Relaxed surfaces of MoIr5 (Cmmm)

Miller indices refer to the conventional cell with roughly a = 3.9 Å, b = 11.6 Å, c = 3.9 Å. A slab's termination, or an adsorbate's site, needn't be the most stable one. Unless it was free, the lattice is the bulk crystal's, which may come from another functional.

A (131) slab (20 Ir and 4 Mo atoms), relaxed in RPBE:
24
Lattice="5.5232 0 0 -1.3956 7.1517 0 0 0 21.4172" pbc="T T F"
Ir -0.01 1.551 7.381
Mo 2.751 1.63 7.415
Ir 1.371 4.001 7.439
Ir 4.115 3.951 7.381
Ir 2.79 6.346 7.377
Ir -0.043 6.379 7.366
Mo 0.012 0.02 9.503
Ir 2.763 0.008 9.546
Ir 1.389 2.312 9.53
Ir 4.145 2.358 9.596
Ir -0.008 4.778 9.647
Ir 2.755 4.828 9.626
Ir 4.144 0.724 11.791
Ir 1.384 0.774 11.77
Ir 2.754 3.194 11.821
Ir -0.013 3.24 11.887
Mo 1.364 5.532 11.914
Ir 4.136 5.544 11.871
Ir 0.005 1.551 13.978
Ir 2.784 1.601 14.036
Mo 4.148 3.922 14.003
Ir 1.385 4.001 14.036
Ir 2.713 6.358 14.04
Ir 0.023 6.325 14.051

A (131) slab with CO added as an adsorbate (1 C, 20 Ir, 4 Mo and 1 O atoms), relaxed in RPBE with the first 12 atoms held:
26
Lattice="5.5232 0 0 -1.3956 7.1517 0 0 0 21.4172" pbc="T T F"
Ir -0.01 1.551 6.131
Ir 4.115 3.951 6.131
Ir 2.79 6.346 6.127
Ir -0.043 6.379 6.116
Mo 2.751 1.63 6.165
Ir 1.371 4.001 6.189
Mo 0.012 0.02 8.253
Ir 2.763 0.008 8.296
Ir 1.389 2.312 8.28
Ir 4.145 2.358 8.346
Ir -0.008 4.778 8.397
Ir 2.755 4.828 8.376
Ir 4.145 0.729 10.54
Ir 1.384 0.775 10.531
Ir 0 3.217 10.627
Ir 2.762 3.172 10.566
Ir 4.13 5.539 10.641
Mo 1.378 5.532 10.658
Ir 0.003 1.55 12.727
Mo 4.162 3.949 12.734
Ir 1.374 3.995 12.778
Ir 0.004 6.281 12.785
Ir 2.727 6.325 12.778
Ir 2.764 1.581 13.026
C 2.766 1.62 14.867
O 2.766 1.654 16.03

A (131) slab with CO added as an adsorbate (1 C, 20 Ir, 4 Mo and 1 O atoms), relaxed in RPBE with the first 12 atoms held:
26
Lattice="5.5232 0 0 -1.3956 7.1517 0 0 0 21.4172" pbc="T T F"
Ir -0.01 1.551 6.131
Ir 4.115 3.951 6.131
Ir 2.79 6.346 6.127
Ir -0.043 6.379 6.116
Mo 2.751 1.63 6.165
Ir 1.371 4.001 6.189
Mo 0.012 0.02 8.253
Ir 2.763 0.008 8.296
Ir 1.389 2.312 8.28
Ir 4.145 2.358 8.346
Ir -0.008 4.778 8.397
Ir 2.755 4.828 8.376
Ir 4.137 0.726 10.506
Ir 1.38 0.776 10.525
Ir 0.004 3.226 10.633
Ir 2.751 3.18 10.568
Ir 4.14 5.558 10.624
Mo 1.367 5.553 10.678
Mo 4.162 3.936 12.742
Ir -0.005 1.574 12.832
Ir 1.41 4.037 12.777
Ir -0.005 6.26 12.812
Ir 2.733 6.366 12.776
Ir 2.824 1.605 12.889
C 1.425 1.535 14.353
O 1.352 1.508 15.538

A (131) slab (25 Ir and 5 Mo atoms), relaxed in r2SCAN:
30
Lattice="5.4684 0 0 -1.3828 7.0765 0 0 0 23.5746" pbc="T T F"
Ir 0.002 1.534 7.394
Mo 2.712 1.629 7.408
Ir 1.36 3.94 7.431
Ir 4.073 3.917 7.361
Ir -0.032 6.331 7.37
Ir 2.771 6.285 7.387
Mo 0.012 -0.001 9.491
Ir 1.373 2.287 9.522
Ir 1.344 7.074 9.544
Ir 4.1 2.338 9.557
Ir -0.016 4.716 9.602
Ir 2.729 4.763 9.581
Ir 4.113 0.715 11.724
Ir 1.382 0.766 11.795
Ir 2.725 3.141 11.78
Mo 1.362 5.492 11.787
Ir 4.096 5.492 11.787
Ir -0.007 3.192 11.85
Ir 0.007 1.57 14.017
Ir 1.38 3.91 14.031
Ir -0.005 6.221 13.994
Ir 2.739 6.268 13.973
Ir 2.734 1.62 14.052
Mo 4.094 3.908 14.084
Ir 1.364 7.043 16.144
Mo 1.395 2.278 16.166
Ir 4.105 2.373 16.18
Ir -0.047 4.699 16.187
Ir 2.756 4.653 16.205
Ir -1.349 7.067 16.214

A (010) slab (15 Ir and 3 Mo atoms), relaxed in r2SCAN:
18
Lattice="3.8593 0 0 0 3.8742 0 0 0 29.9397" pbc="T T F"
Ir 1.93 0 7.403
Ir 0 1.937 7.403
Mo 0 0 9.128
Ir 1.93 1.937 9.229
Ir 1.93 0 11.064
Ir 0 1.937 11.137
Ir 0 0 13.111
Ir 1.93 1.937 13.061
Mo 1.93 0 14.97
Ir 0 1.937 14.97
Ir 0 0 16.829
Ir 1.93 1.937 16.879
Ir 0 1.937 18.803
Ir 1.93 0 18.876
Ir 1.93 1.937 20.71
Mo 0 0 20.811
Ir 1.93 0 22.536
Ir 0 1.937 22.536

A (151) slab (30 Ir and 6 Mo atoms), relaxed in r2SCAN:
36
Lattice="5.4684 0 0 1.3409 8.9431 0 0 0 24.5567" pbc="T T F"
Ir 2.709 8.898 7.379
Ir 5.435 8.921 7.389
Mo 2.718 2.129 8.001
Ir 5.489 2.104 7.952
Ir 4.064 4.335 8.497
Ir 1.343 4.383 8.583
Ir 2.736 6.638 9.034
Ir 5.433 6.669 9.053
Mo 1.348 8.934 9.535
Ir 4.064 8.905 9.628
Ir 1.372 2.233 10.208
Ir 4.1 2.28 10.248
Ir 2.732 4.615 10.852
Ir 5.454 4.572 10.881
Ir 1.358 6.858 11.377
Mo 4.091 6.854 11.372
Ir 4.117 0.157 11.892
Ir 1.384 0.192 11.977
Ir 2.723 2.481 12.58
Ir 5.458 2.517 12.665
Mo 1.356 4.763 13.185
Ir 4.09 4.759 13.18
Ir 2.716 7.001 13.705
Ir 5.462 7.045 13.675
Ir 2.735 0.441 14.349
Ir 5.475 0.394 14.308
Ir 1.384 2.712 14.929
Mo 4.099 2.683 15.022
Ir 5.483 4.948 15.503
Ir 2.711 4.978 15.523
Ir 4.105 7.234 15.974
Ir 1.383 7.282 16.06
Mo 1.389 0.545 16.556
Ir 4.086 0.569 16.605
Ir 2.738 2.719 17.178
Ir 5.481 2.696 17.168

A (111) slab (25 Ir and 5 Mo atoms), relaxed in r2SCAN:
30
Lattice="5.4684 0 0 1.3619 5.9266 0 0 0 27.0281" pbc="T T F"
Ir 1.343 2.096 7.438
Ir 4.125 2.14 7.444
Ir 2.735 0.029 8.292
Mo 5.453 0.096 8.285
Ir 5.484 3.822 8.933
Ir 2.754 3.789 9.063
Ir 1.378 1.54 10.001
Ir 4.125 1.483 10.001
Mo 4.101 5.269 10.83
Ir 1.37 5.27 10.861
Ir 5.477 3.118 11.741
Ir 2.748 3.183 11.769
Ir 1.396 0.85 12.604
Ir 4.118 0.92 12.63
Mo 1.383 4.665 13.514
Ir 4.117 4.665 13.514
Ir 2.754 2.484 14.398
Ir 5.477 2.554 14.424
Ir 4.125 0.221 15.26
Ir 1.395 0.286 15.287
Ir 1.395 4.061 16.167
Mo 4.133 4.062 16.198
Ir 2.747 1.921 17.027
Ir 5.494 1.864 17.027
Ir 5.48 5.541 17.965
Ir 2.75 5.509 18.095
Mo 1.42 3.308 18.743
Ir 4.137 3.375 18.736
Ir 2.747 1.264 19.584
Ir 5.529 1.308 19.59
